Relaxed structures from a DFT study of these cases:
- Pt vacancy in Pt2Si (I4/mmm)
- Si vacancy in Pt2Si (I4/mmm)
- interstitial Pt in Pt2Si (I4/mmm)
- Si on Pt's site in Pt2Si (I4/mmm)
- interstitial Si in Pt2Si (I4/mmm)
- Pt on Si's site in Pt2Si (I4/mmm)

They can include metastable forms and reference structures, such as a clean host or a free molecule. Learned potentials proposed many of the starting structures, and made any amorphous part.

A periodic cell (Pt144Si73), relaxed in r2SCAN:
217
Lattice="11.8364 -11.8364 0 11.8364 11.8364 0 11.8364 0 11.9089" pbc="T T T"
Si 9.864 -9.864 0
Si 15.766 -7.892 0
Si 7.817 -7.817 0
Si 11.91 -7.817 0
Si 7.892 -3.961 0
Si 11.835 -3.961 0
Si 3.945 -3.945 0
Si 15.782 -3.945 0
Si 19.729 -3.93 0
Si 0.073 -0.073 0
Si 19.654 -0.073 0
Si 3.93 0.001 0
Si 7.888 -0.003 0
Si 11.84 -0.003 0
Si 15.798 0.001 0
Si 7.888 3.949 0
Si 11.84 3.949 0
Si 15.798 3.944 0
Si 11.835 7.907 0
Pt 11.831 -9.864 1.524
Pt 9.864 -7.896 1.524
Pt 13.811 -7.899 1.522
Pt 7.899 -5.916 1.522
Pt 11.829 -5.916 1.522
Pt 15.777 -5.919 1.488
Pt 5.919 -3.951 1.488
Pt 13.808 -3.951 1.488
Pt 9.864 -3.948 1.491
Pt 17.756 -3.94 1.488
Pt 3.94 -1.972 1.488
Pt 7.889 -1.977 1.481
Pt 11.838 -1.977 1.481
Pt 15.787 -1.972 1.488
Pt 19.735 -1.975 1.522
Pt 1.975 0.008 1.522
Pt 5.913 -0.002 1.481
Pt 9.864 -0.003 1.48
Pt 13.814 -0.002 1.481
Pt 17.752 0.008 1.522
Pt 21.7 0.005 1.524
Pt 3.943 1.973 1.491
Pt 7.888 1.973 1.48
Pt 11.839 1.973 1.48
Pt 15.784 1.973 1.491
Pt 19.732 1.973 1.524
Pt 5.913 3.947 1.481
Pt 9.864 3.948 1.48
Pt 13.814 3.947 1.481
Pt 17.752 3.938 1.522
Pt 7.889 5.923 1.481
Pt 11.838 5.923 1.481
Pt 15.787 5.917 1.488
Pt 9.864 7.893 1.491
Pt 13.808 7.896 1.488
Pt 11.829 9.862 1.522
Si 13.84 -9.864 3.026
Si 9.864 -5.887 3.026
Si 13.811 -5.917 2.992
Si 17.75 -5.914 2.967
Si 5.914 -1.977 2.967
Si 9.864 -1.977 2.965
Si 13.814 -1.977 2.967
Si 17.753 -1.974 2.992
Si 21.7 -2.004 3.026
Si 5.914 1.973 2.965
Si 9.864 1.973 2.958
Si 13.813 1.973 2.965
Si 17.724 1.973 3.026
Si 9.864 5.923 2.965
Si 13.814 5.923 2.967
Si 17.753 5.92 2.992
Si 13.811 9.862 2.992
Si 21.7 1.973 3.109
Pt 17.751 -7.889 4.445
Pt 19.725 -5.915 4.445
Pt 7.889 -1.976 4.445
Pt 11.839 -1.976 4.445
Pt 5.915 -0.002 4.445
Pt 9.864 -0.001 4.44
Pt 13.813 -0.002 4.445
Pt 7.89 1.973 4.44
Pt 11.837 1.973 4.44
Pt 9.864 3.946 4.44
Pt 13.813 3.948 4.445
Pt 11.839 5.922 4.445
Pt 15.792 -9.864 4.48
Pt 13.811 -7.885 4.497
Pt 11.843 -5.916 4.497
Pt 15.784 -5.915 4.466
Pt 21.7 -3.955 4.48
Pt 9.864 -3.936 4.48
Pt 13.812 -3.944 4.466
Pt 17.751 -3.947 4.466
Pt 15.78 -1.976 4.466
Pt 19.721 -1.975 4.497
Pt 23.679 -1.975 4.497
Pt 17.753 -0.006 4.497
Pt 21.7 -0.015 4.514
Pt 25.647 -0.006 4.497
Pt 15.772 1.973 4.48
Pt 19.712 1.973 4.514
Pt 23.688 1.973 4.514
Pt 17.753 3.952 4.497
Pt 21.7 3.96 4.514
Pt 15.78 5.921 4.466
Pt 19.721 5.92 4.497
Pt 13.812 7.889 4.466
Pt 17.751 7.893 4.466
Pt 15.784 9.861 4.466
Si 19.722 -7.886 5.919
Si 7.886 -0.005 5.919
Si 11.842 -0.005 5.919
Si 11.842 3.951 5.919
Si 15.782 -7.881 5.954
Si 11.846 -3.945 5.954
Si 15.782 -3.945 5.954
Si 19.718 -3.945 5.954
Si 23.682 -3.945 5.954
Si 15.782 -0.01 5.954
Si 19.722 -0.005 5.99
Si 23.678 -0.005 5.99
Si 27.618 -0.01 5.954
Si 15.782 3.955 5.954
Si 19.722 3.951 5.99
Si 23.678 3.951 5.99
Si 15.782 7.891 5.954
Si 19.718 7.891 5.954
Pt 19.712 -9.864 7.395
Pt 17.753 -7.885 7.412
Pt 21.7 -7.876 7.395
Pt 15.78 -5.915 7.443
Pt 19.721 -5.916 7.412
Pt 23.679 -5.916 7.412
Pt 13.812 -3.947 7.443
Pt 17.751 -3.944 7.443
Pt 21.7 -3.936 7.429
Pt 25.649 -3.944 7.443
Pt 11.843 -1.975 7.412
Pt 15.784 -1.976 7.443
Pt 27.616 -1.976 7.443
Pt 9.864 -0.015 7.395
Pt 13.811 -0.006 7.412
Pt 29.589 -0.006 7.412
Pt 11.851 1.973 7.395
Pt 15.792 1.973 7.429
Pt 27.608 1.973 7.429
Pt 13.811 3.952 7.412
Pt 15.784 5.921 7.443
Pt 17.751 7.889 7.443
Pt 21.7 7.881 7.429
Pt 19.721 9.862 7.412
Pt 19.725 -1.976 7.464
Pt 23.675 -1.976 7.464
Pt 17.751 -0.002 7.464
Pt 21.7 -0.001 7.469
Pt 25.649 -0.002 7.464
Pt 19.726 1.973 7.469
Pt 23.674 1.973 7.469
Pt 17.751 3.948 7.464
Pt 21.7 3.946 7.469
Pt 25.649 3.948 7.464
Pt 19.725 5.922 7.464
Pt 23.675 5.922 7.464
Si 21.7 -9.864 8.8
Si 17.753 -5.917 8.917
Si 21.7 -5.887 8.883
Si 25.647 -5.917 8.917
Si 13.811 -1.974 8.917
Si 17.75 -1.977 8.942
Si 21.7 -1.977 8.944
Si 25.65 -1.977 8.942
Si 29.589 -1.974 8.917
Si 13.84 1.973 8.883
Si 17.75 1.973 8.944
Si 25.65 1.973 8.944
Si 29.56 1.973 8.883
Si 17.75 5.923 8.942
Si 21.7 5.923 8.944
Si 25.65 5.923 8.942
Si 21.7 9.833 8.883
Si 21.7 1.973 8.951
Pt 23.668 -9.864 10.385
Pt 21.7 -7.896 10.385
Pt 25.648 -7.899 10.387
Pt 19.735 -5.916 10.387
Pt 23.665 -5.916 10.387
Pt 27.613 -5.919 10.421
Pt 17.756 -3.951 10.421
Pt 25.644 -3.951 10.421
Pt 21.7 -3.948 10.418
Pt 29.592 -3.94 10.421
Pt 15.777 -1.972 10.421
Pt 19.725 -1.977 10.428
Pt 23.675 -1.977 10.428
Pt 27.623 -1.972 10.421
Pt 31.571 -1.975 10.387
Pt 13.811 0.008 10.387
Pt 17.75 -0.002 10.428
Pt 21.7 -0.003 10.429
Pt 25.65 -0.002 10.428
Pt 29.589 0.008 10.387
Pt 33.536 0.005 10.385
Pt 15.78 1.973 10.418
Pt 19.724 1.973 10.429
Pt 23.676 1.973 10.429
Pt 27.62 1.973 10.418
Pt 31.569 1.973 10.385
Pt 17.75 3.947 10.428
Pt 21.7 3.948 10.429
Pt 25.65 3.947 10.428
Pt 29.589 3.938 10.387
Pt 19.725 5.923 10.428
Pt 23.675 5.923 10.428
Pt 27.623 5.917 10.421
Pt 21.7 7.893 10.418
Pt 25.644 7.896 10.421
Pt 23.665 9.862 10.387

A periodic cell (Pt145Si72), relaxed in r2SCAN:
217
Lattice="11.8364 -11.8364 0 11.8364 11.8364 0 11.8364 0 11.9089" pbc="T T T"
Si 11.745 -7.911 0
Si 15.747 -7.884 0
Si 7.891 -3.99 0
Si 11.839 -3.971 0
Si 15.785 -3.933 0
Si 19.728 -3.901 0
Si 3.911 -0.007 0
Si 7.883 -0.017 0
Si 11.855 -0.009 0
Si 15.831 0.002 0
Si 23.582 0.02 0
Si 19.786 0.083 0
Pt 21.446 1.973 0
Si 15.831 3.943 0
Si 19.786 3.862 0
Si 7.883 3.963 0
Si 11.855 3.955 0
Si 11.839 7.917 0
Si 15.785 7.879 0
Pt 13.785 -7.889 1.482
Pt 7.902 -5.949 1.49
Pt 11.835 -5.92 1.499
Pt 15.772 -5.912 1.479
Pt 5.922 -3.963 1.482
Pt 9.862 -3.96 1.481
Pt 13.812 -3.945 1.484
Pt 17.759 -3.928 1.482
Pt 3.936 -1.978 1.479
Pt 7.887 -1.988 1.47
Pt 11.843 -1.981 1.475
Pt 15.795 -1.965 1.487
Pt 19.738 -1.942 1.49
Pt 1.949 -0.002 1.482
Pt 5.905 -0.007 1.468
Pt 9.866 -0.009 1.469
Pt 13.826 -0.001 1.474
Pt 17.782 0.014 1.498
Pt 3.923 1.973 1.471
Pt 7.884 1.973 1.465
Pt 11.849 1.973 1.47
Pt 15.798 1.973 1.487
Pt 13.826 3.947 1.474
Pt 17.782 3.932 1.498
Pt 5.905 3.953 1.468
Pt 9.866 3.954 1.469
Pt 7.887 5.933 1.47
Pt 11.843 5.926 1.475
Pt 15.795 5.91 1.487
Pt 9.862 7.905 1.481
Pt 13.812 7.891 1.484
Pt 11.835 9.865 1.499
Pt 11.836 -9.864 1.618
Pt 9.886 -7.868 1.758
Pt 21.723 -0.022 1.758
Pt 19.687 1.973 1.925
Si 9.867 -1.997 2.947
Si 5.888 1.973 2.935
Si 9.875 1.973 2.93
Si 9.867 5.942 2.947
Si 13.81 -9.864 2.995
Si 9.86 -5.873 3.039
Si 13.801 -5.92 2.973
Si 17.742 -5.9 2.952
Si 5.905 -1.991 2.952
Si 13.822 -1.977 2.961
Si 17.767 -1.952 2.978
Si 21.697 -2.018 3.039
Si 13.833 1.973 2.956
Si 13.822 5.923 2.961
Si 17.767 5.897 2.978
Si 13.801 9.866 2.973
Si 17.66 1.973 3.078
Si 21.724 1.973 3.22
Pt 15.775 -9.864 4.441
Pt 17.737 -7.884 4.412
Pt 19.72 -5.901 4.418
Pt 7.883 -1.99 4.418
Pt 11.843 -1.985 4.433
Pt 5.901 -0.007 4.412
Pt 9.868 -0.008 4.395
Pt 13.82 -0.007 4.439
Pt 7.882 1.973 4.372
Pt 11.845 1.973 4.408
Pt 9.868 3.954 4.395
Pt 13.82 3.952 4.439
Pt 11.843 5.93 4.433
Pt 13.808 -7.882 4.473
Pt 11.846 -5.912 4.495
Pt 15.778 -5.908 4.451
Pt 21.699 -3.954 4.481
Pt 9.862 -3.937 4.481
Pt 13.816 -3.944 4.458
Pt 17.748 -3.938 4.455
Pt 15.784 -1.976 4.462
Pt 19.717 -1.972 4.503
Pt 23.682 -1.979 4.495
Pt 17.747 -0.009 4.522
Pt 25.644 -0.009 4.473
Pt 15.758 1.973 4.523
Pt 17.747 3.955 4.522
Pt 15.784 5.921 4.462
Pt 19.717 5.917 4.503
Pt 13.816 7.89 4.458
Pt 17.748 7.884 4.455
Pt 15.778 9.854 4.451
Pt 21.703 -0.023 4.631
Pt 23.702 1.973 4.588
Pt 21.703 3.968 4.631
Pt 19.705 1.973 4.694
Si 15.775 -7.871 5.932
Si 19.704 -7.856 5.859
Si 7.867 -0.035 5.859
Si 11.867 -0.022 5.889
Si 27.611 -0.02 5.932
Si 11.867 3.967 5.889
Si 11.854 -3.945 5.954
Si 15.783 -3.945 5.954
Si 19.707 -3.945 5.954
Si 23.691 -3.945 5.954
Si 15.775 -0.02 5.977
Si 19.704 -0.035 6.05
Si 23.704 -0.022 6.019
Si 15.775 3.965 5.977
Si 19.704 3.98 6.05
Si 23.704 3.967 6.019
Si 15.783 7.891 5.954
Si 19.707 7.891 5.954
Pt 19.705 -9.864 7.215
Pt 21.703 -7.868 7.278
Pt 9.867 -0.023 7.278
Pt 11.865 1.973 7.321
Pt 17.747 -7.882 7.387
Pt 15.784 -5.915 7.447
Pt 19.717 -5.919 7.406
Pt 23.682 -5.912 7.414
Pt 21.699 -3.937 7.428
Pt 11.846 -1.979 7.414
Pt 27.62 -1.976 7.447
Pt 13.808 -0.009 7.435
Pt 29.584 -0.009 7.387
Pt 27.594 1.973 7.386
Pt 13.808 3.955 7.435
Pt 21.699 7.883 7.428
Pt 19.717 9.865 7.406
Pt 17.748 -3.952 7.453
Pt 13.816 -3.947 7.451
Pt 25.652 -3.944 7.451
Pt 15.778 -1.983 7.458
Pt 19.72 -1.99 7.49
Pt 23.679 -1.985 7.476
Pt 17.737 -0.007 7.497
Pt 21.704 -0.008 7.514
Pt 25.657 -0.007 7.47
Pt 15.775 1.973 7.468
Pt 19.719 1.973 7.537
Pt 23.682 1.973 7.501
Pt 17.737 3.953 7.497
Pt 21.704 3.954 7.514
Pt 25.657 3.952 7.47
Pt 15.778 5.928 7.458
Pt 19.72 5.935 7.49
Pt 23.679 5.93 7.476
Pt 17.748 7.898 7.453
Si 21.724 -9.864 8.688
Si 29.496 1.973 8.831
Si 17.767 -5.939 8.931
Si 21.697 -5.873 8.87
Si 25.638 -5.92 8.936
Si 13.801 -1.971 8.936
Si 25.658 -1.977 8.948
Si 29.604 -1.952 8.931
Si 13.81 1.973 8.914
Si 25.658 5.923 8.948
Si 21.697 9.818 8.87
Si 17.742 -1.991 8.957
Si 21.703 -1.997 8.961
Si 17.725 1.973 8.974
Si 21.711 1.973 8.979
Si 25.67 1.973 8.953
Si 17.742 5.937 8.957
Si 21.703 5.942 8.961
Pt 31.523 1.973 9.984
Pt 21.723 -7.868 10.15
Pt 33.559 -0.022 10.15
Pt 23.672 -9.864 10.291
Pt 25.622 -7.889 10.427
Pt 19.738 -5.949 10.419
Pt 23.672 -5.92 10.41
Pt 27.609 -5.912 10.43
Pt 17.759 -3.963 10.426
Pt 21.699 -3.96 10.428
Pt 25.648 -3.945 10.425
Pt 29.595 -3.928 10.426
Pt 15.772 -1.978 10.43
Pt 19.723 -1.988 10.439
Pt 23.679 -1.981 10.434
Pt 27.631 -1.965 10.422
Pt 31.575 -1.942 10.419
Pt 13.785 -0.002 10.427
Pt 17.741 -0.007 10.441
Pt 21.702 -0.009 10.44
Pt 25.662 -0.001 10.435
Pt 29.618 0.014 10.411
Pt 15.759 1.973 10.438
Pt 19.72 1.973 10.444
Pt 23.686 1.973 10.439
Pt 27.635 1.973 10.422
Pt 25.662 3.947 10.435
Pt 29.618 3.932 10.411
Pt 17.741 3.953 10.441
Pt 21.702 3.954 10.44
Pt 19.723 5.933 10.439
Pt 23.679 5.926 10.434
Pt 27.631 5.91 10.422
Pt 21.699 7.905 10.428
Pt 25.648 7.891 10.425
Pt 23.672 9.865 10.41

A periodic cell (Pt144Si71), relaxed in r2SCAN:
215
Lattice="11.8364 -11.8364 0 11.8364 11.8364 0 11.8364 0 11.9089" pbc="T T T"
Si 7.879 -7.879 0
Si 11.836 -7.929 0
Si 3.957 -3.957 0
Si 7.899 -3.938 0
Si 11.836 -3.93 0
Si 15.774 -3.938 0
Si 3.908 0 0
Si 7.906 0 0
Si 11.836 0 0
Si 15.767 0 0
Si 19.765 0 0
Si 7.899 3.938 0
Si 11.836 3.93 0
Si 15.774 3.938 0
Si 3.957 3.957 0
Si 7.879 7.879 0
Si 11.836 7.929 0
Pt 11.836 -9.898 1.433
Pt 1.938 0 1.433
Pt 21.735 0 1.433
Pt 11.836 9.898 1.433
Pt 9.859 -7.884 1.472
Pt 13.814 -7.884 1.472
Pt 7.89 -5.912 1.49
Pt 11.836 -5.918 1.477
Pt 15.783 -5.912 1.49
Pt 5.925 -3.947 1.49
Pt 9.867 -3.938 1.496
Pt 13.806 -3.938 1.496
Pt 17.748 -3.947 1.49
Pt 3.953 -1.977 1.472
Pt 7.898 -1.969 1.496
Pt 11.836 -1.968 1.506
Pt 15.775 -1.969 1.496
Pt 19.72 -1.977 1.472
Pt 5.918 0 1.477
Pt 9.868 0 1.506
Pt 13.804 0 1.506
Pt 17.754 0 1.477
Pt 3.953 1.977 1.472
Pt 7.898 1.969 1.496
Pt 11.836 1.968 1.506
Pt 15.775 1.969 1.496
Pt 19.72 1.977 1.472
Pt 5.925 3.947 1.49
Pt 9.867 3.938 1.496
Pt 13.806 3.938 1.496
Pt 17.748 3.947 1.49
Pt 7.89 5.912 1.49
Pt 11.836 5.918 1.477
Pt 15.783 5.912 1.49
Pt 9.859 7.884 1.472
Pt 13.814 7.884 1.472
Si 13.789 -9.884 2.906
Si 21.72 -1.952 2.906
Si 21.72 1.952 2.906
Si 13.789 9.884 2.906
Si 9.866 -5.91 2.973
Si 13.806 -5.91 2.973
Si 17.755 -5.918 2.981
Si 5.927 -1.97 2.973
Si 9.869 -1.967 3.001
Si 13.803 -1.967 3.001
Si 17.746 -1.97 2.973
Si 5.927 1.97 2.973
Si 9.869 1.967 3.001
Si 13.803 1.967 3.001
Si 17.746 1.97 2.973
Si 9.866 5.91 2.973
Si 13.806 5.91 2.973
Si 17.755 5.918 2.981
Pt 15.775 -9.865 4.428
Pt 13.808 -7.898 4.428
Pt 21.702 -3.938 4.428
Pt 19.734 -1.971 4.428
Pt 23.673 -1.972 4.413
Pt 21.701 0 4.413
Pt 25.645 0 4.413
Pt 19.734 1.971 4.428
Pt 23.673 1.972 4.413
Pt 21.702 3.938 4.428
Pt 13.808 7.898 4.428
Pt 15.775 9.865 4.428
Pt 17.757 -7.893 4.467
Pt 11.836 -5.914 4.461
Pt 15.779 -5.916 4.467
Pt 19.73 -5.92 4.467
Pt 9.866 -3.944 4.488
Pt 13.807 -3.944 4.488
Pt 17.752 -3.943 4.467
Pt 7.892 -1.97 4.488
Pt 11.836 -1.97 4.512
Pt 15.78 -1.97 4.488
Pt 5.922 0 4.461
Pt 9.866 0 4.512
Pt 13.806 0 4.512
Pt 17.75 0 4.461
Pt 7.892 1.97 4.488
Pt 11.836 1.97 4.512
Pt 15.78 1.97 4.488
Pt 9.866 3.944 4.488
Pt 13.807 3.944 4.488
Pt 17.752 3.943 4.467
Pt 11.836 5.914 4.461
Pt 15.779 5.916 4.467
Pt 19.73 5.92 4.467
Pt 17.757 7.893 4.467
Si 15.776 -7.896 5.937
Si 19.733 -3.94 5.937
Si 23.673 -3.946 5.924
Si 19.727 0 5.924
Si 23.673 0 5.903
Si 27.618 0 5.924
Si 19.733 3.94 5.937
Si 23.673 3.946 5.924
Si 15.776 7.896 5.937
Si 19.733 -7.896 5.972
Si 11.836 -3.946 5.984
Si 15.776 -3.94 5.972
Si 7.891 0 5.984
Si 11.836 0 6.006
Si 15.782 0 5.984
Si 11.836 3.946 5.984
Si 15.776 3.94 5.972
Si 19.733 7.896 5.972
Pt 17.752 -7.893 7.442
Pt 15.779 -5.92 7.442
Pt 19.73 -5.916 7.442
Pt 23.673 -5.914 7.448
Pt 17.757 -3.943 7.442
Pt 21.702 -3.944 7.421
Pt 25.643 -3.944 7.421
Pt 19.729 -1.97 7.421
Pt 23.673 -1.97 7.397
Pt 27.617 -1.97 7.421
Pt 17.759 0 7.448
Pt 21.703 0 7.397
Pt 25.643 0 7.397
Pt 29.587 0 7.448
Pt 19.729 1.97 7.421
Pt 23.673 1.97 7.397
Pt 27.617 1.97 7.421
Pt 17.757 3.943 7.442
Pt 21.702 3.944 7.421
Pt 25.643 3.944 7.421
Pt 15.779 5.92 7.442
Pt 19.73 5.916 7.442
Pt 23.673 5.914 7.448
Pt 17.752 7.893 7.442
Pt 19.734 -9.865 7.481
Pt 21.702 -7.898 7.481
Pt 13.808 -3.938 7.481
Pt 11.836 -1.972 7.496
Pt 15.775 -1.971 7.481
Pt 9.864 0 7.496
Pt 13.809 0 7.496
Pt 11.836 1.972 7.496
Pt 15.775 1.971 7.481
Pt 13.808 3.938 7.481
Pt 21.702 7.898 7.481
Pt 19.734 9.865 7.481
Si 17.755 -5.918 8.928
Si 21.703 -5.91 8.936
Si 25.643 -5.91 8.936
Si 17.763 -1.97 8.936
Si 21.706 -1.967 8.907
Si 25.64 -1.967 8.907
Si 29.582 -1.97 8.936
Si 17.763 1.97 8.936
Si 21.706 1.967 8.907
Si 25.64 1.967 8.907
Si 29.582 1.97 8.936
Si 17.755 5.918 8.928
Si 21.703 5.91 8.936
Si 25.643 5.91 8.936
Si 21.72 -9.884 9.003
Si 13.789 -1.952 9.003
Si 13.789 1.952 9.003
Si 21.72 9.884 9.003
Pt 21.695 -7.884 10.437
Pt 25.65 -7.884 10.437
Pt 19.726 -5.912 10.419
Pt 23.673 -5.918 10.432
Pt 27.619 -5.912 10.419
Pt 17.761 -3.947 10.419
Pt 21.703 -3.938 10.413
Pt 25.642 -3.938 10.413
Pt 29.584 -3.947 10.419
Pt 15.789 -1.977 10.437
Pt 19.735 -1.969 10.413
Pt 23.673 -1.968 10.403
Pt 27.611 -1.969 10.413
Pt 31.556 -1.977 10.437
Pt 17.755 0 10.432
Pt 21.705 0 10.403
Pt 25.641 0 10.403
Pt 29.591 0 10.432
Pt 15.789 1.977 10.437
Pt 19.735 1.969 10.413
Pt 23.673 1.968 10.403
Pt 27.611 1.969 10.413
Pt 31.556 1.977 10.437
Pt 17.761 3.947 10.419
Pt 21.703 3.938 10.413
Pt 25.642 3.938 10.413
Pt 29.584 3.947 10.419
Pt 19.726 5.912 10.419
Pt 23.673 5.918 10.432
Pt 27.619 5.912 10.419
Pt 21.695 7.884 10.437
Pt 25.65 7.884 10.437
Pt 23.673 -9.898 10.475
Pt 13.774 0 10.475
Pt 33.571 0 10.475
Pt 23.673 9.898 10.475

A periodic cell (Pt143Si72), relaxed in r2SCAN:
215
Lattice="11.8364 -11.8364 0 11.8364 11.8364 0 11.8364 0 11.9089" pbc="T T T"
Si 3.948 -3.945 0
Si 7.89 -3.941 0.001
Si 11.837 -3.941 0.001
Si 15.78 -3.945 0
Si 7.89 0 0.005
Si 11.838 0 0.005
Si 3.948 3.945 0
Si 7.89 3.941 0.001
Si 11.837 3.941 0.001
Si 15.78 3.945 0
Pt 11.826 -9.866 1.47
Pt 9.864 -7.883 1.481
Pt 13.804 -7.892 1.479
Pt 7.891 -5.917 1.484
Pt 11.837 -5.917 1.484
Pt 15.782 -5.918 1.487
Pt 5.917 -3.943 1.493
Pt 9.864 -3.944 1.489
Pt 13.81 -3.943 1.493
Pt 17.759 -3.944 1.479
Pt 3.942 -1.969 1.484
Pt 7.89 -1.972 1.499
Pt 11.837 -1.972 1.499
Pt 15.785 -1.969 1.484
Pt 19.738 -1.97 1.47
Pt 1.95 0 1.456
Pt 5.915 0 1.49
Pt 9.864 0 1.498
Pt 13.813 0 1.49
Pt 17.777 0 1.456
Pt 21.7 0 1.493
Pt 3.942 1.969 1.484
Pt 7.89 1.972 1.499
Pt 11.837 1.972 1.499
Pt 15.785 1.969 1.484
Pt 19.738 1.97 1.47
Pt 5.917 3.943 1.493
Pt 9.864 3.944 1.489
Pt 13.81 3.943 1.493
Pt 17.759 3.944 1.479
Pt 7.891 5.917 1.484
Pt 11.837 5.917 1.484
Pt 15.782 5.918 1.487
Pt 9.864 7.883 1.481
Pt 13.804 7.892 1.479
Pt 11.826 9.866 1.47
Si 13.802 -9.869 2.959
Si 9.864 -5.912 2.978
Si 13.807 -5.917 2.976
Si 17.757 -5.92 2.976
Si 5.916 -1.973 2.983
Si 9.864 -1.981 2.985
Si 13.811 -1.973 2.983
Si 17.761 -1.967 2.959
Si 21.7 -1.982 2.973
Si 5.916 1.973 2.983
Si 9.864 1.981 2.985
Si 13.811 1.973 2.983
Si 17.761 1.967 2.959
Si 21.7 1.982 2.973
Si 9.864 5.912 2.978
Si 13.807 5.917 2.976
Si 17.757 5.92 2.976
Si 13.802 9.869 2.959
Pt 15.776 -9.864 4.462
Pt 13.808 -7.891 4.456
Pt 17.755 -7.892 4.475
Pt 11.836 -5.913 4.47
Pt 15.782 -5.918 4.466
Pt 19.727 -5.924 4.47
Pt 9.864 -3.944 4.481
Pt 13.809 -3.945 4.475
Pt 17.755 -3.945 4.456
Pt 21.7 -3.95 4.462
Pt 7.89 -1.972 4.481
Pt 11.838 -1.972 4.481
Pt 15.787 -1.973 4.462
Pt 19.728 -1.974 4.451
Pt 23.672 -1.974 4.451
Pt 5.914 0 4.47
Pt 9.864 0 4.462
Pt 13.813 0 4.47
Pt 17.756 0 4.451
Pt 21.7 0 4.469
Pt 25.644 0 4.451
Pt 7.89 1.972 4.481
Pt 11.838 1.972 4.481
Pt 15.787 1.973 4.462
Pt 19.728 1.974 4.451
Pt 23.672 1.974 4.451
Pt 9.864 3.944 4.481
Pt 13.809 3.945 4.475
Pt 17.755 3.945 4.456
Pt 21.7 3.95 4.462
Pt 11.836 5.913 4.47
Pt 15.782 5.918 4.466
Pt 19.727 5.924 4.47
Pt 13.808 7.891 4.456
Pt 17.755 7.892 4.475
Pt 15.776 9.864 4.462
Si 19.727 -3.948 5.949
Si 23.673 -3.948 5.949
Si 19.719 0 5.947
Si 23.681 0 5.947
Si 19.727 3.948 5.949
Si 23.673 3.948 5.949
Si 15.78 -7.893 5.955
Si 19.733 -7.898 5.973
Si 11.831 -3.939 5.973
Si 15.783 -3.943 5.955
Si 7.882 0 5.959
Si 11.845 0 5.959
Si 15.788 0 5.954
Si 27.612 0 5.954
Si 11.831 3.939 5.973
Si 15.783 3.943 5.955
Si 15.78 7.893 5.955
Si 19.733 7.898 5.973
Pt 15.782 -5.918 7.445
Pt 19.731 -5.922 7.448
Pt 23.669 -5.922 7.448
Pt 17.757 -3.946 7.439
Pt 21.7 -3.949 7.442
Pt 25.643 -3.946 7.439
Pt 15.783 -1.973 7.447
Pt 19.728 -1.974 7.433
Pt 23.672 -1.974 7.433
Pt 27.617 -1.973 7.447
Pt 9.864 0 7.439
Pt 17.756 0 7.443
Pt 21.7 0 7.433
Pt 25.644 0 7.443
Pt 15.783 1.973 7.447
Pt 19.728 1.974 7.433
Pt 23.672 1.974 7.433
Pt 27.617 1.973 7.447
Pt 17.757 3.946 7.439
Pt 21.7 3.949 7.442
Pt 25.643 3.946 7.439
Pt 15.782 5.918 7.445
Pt 19.731 5.922 7.448
Pt 23.669 5.922 7.448
Pt 19.73 -9.874 7.461
Pt 17.756 -7.896 7.453
Pt 21.7 -7.914 7.476
Pt 13.808 -3.941 7.453
Pt 11.834 -1.962 7.461
Pt 13.817 0 7.451
Pt 29.583 0 7.451
Pt 11.834 1.962 7.461
Pt 13.808 3.941 7.453
Pt 17.756 7.896 7.453
Pt 21.7 7.914 7.476
Pt 19.73 9.874 7.461
Si 17.755 -5.916 8.931
Si 21.7 -5.927 8.935
Si 25.645 -5.916 8.931
Si 13.799 -1.972 8.944
Si 17.759 -1.973 8.93
Si 21.7 -1.974 8.927
Si 25.641 -1.973 8.93
Si 29.601 -1.972 8.944
Si 13.799 1.972 8.944
Si 17.759 1.973 8.93
Si 21.7 1.974 8.927
Si 25.641 1.973 8.93
Si 29.601 1.972 8.944
Si 17.755 5.916 8.931
Si 21.7 5.927 8.935
Si 25.645 5.916 8.931
Si 21.7 -9.958 8.982
Si 21.7 9.958 8.982
Pt 23.638 -9.898 10.42
Pt 21.7 -7.912 10.421
Pt 25.649 -7.887 10.42
Pt 19.73 -5.923 10.421
Pt 23.67 -5.923 10.421
Pt 27.618 -5.918 10.42
Pt 17.754 -3.946 10.42
Pt 21.7 -3.946 10.418
Pt 25.646 -3.946 10.42
Pt 29.587 -3.949 10.42
Pt 15.777 -1.97 10.419
Pt 19.728 -1.972 10.42
Pt 23.672 -1.972 10.42
Pt 27.623 -1.97 10.419
Pt 31.598 -1.938 10.42
Pt 13.788 0 10.419
Pt 17.754 0 10.422
Pt 21.7 0 10.42
Pt 25.646 0 10.422
Pt 29.612 0 10.419
Pt 31.598 1.938 10.42
Pt 15.777 1.97 10.419
Pt 19.728 1.972 10.42
Pt 23.672 1.972 10.42
Pt 27.623 1.97 10.419
Pt 17.754 3.946 10.42
Pt 21.7 3.946 10.418
Pt 25.646 3.946 10.42
Pt 29.587 3.949 10.42
Pt 19.73 5.923 10.421
Pt 23.67 5.923 10.421
Pt 27.618 5.918 10.42
Pt 21.7 7.912 10.421
Pt 25.649 7.887 10.42
Pt 23.638 9.898 10.42
Si 19.728 -7.901 11.897
Si 23.672 -7.901 11.897
Si 15.773 0 11.905
Si 27.627 0 11.905
Si 31.658 0 11.858
Si 35.414 0 11.858
Si 19.728 7.901 11.897
Si 23.672 7.901 11.897
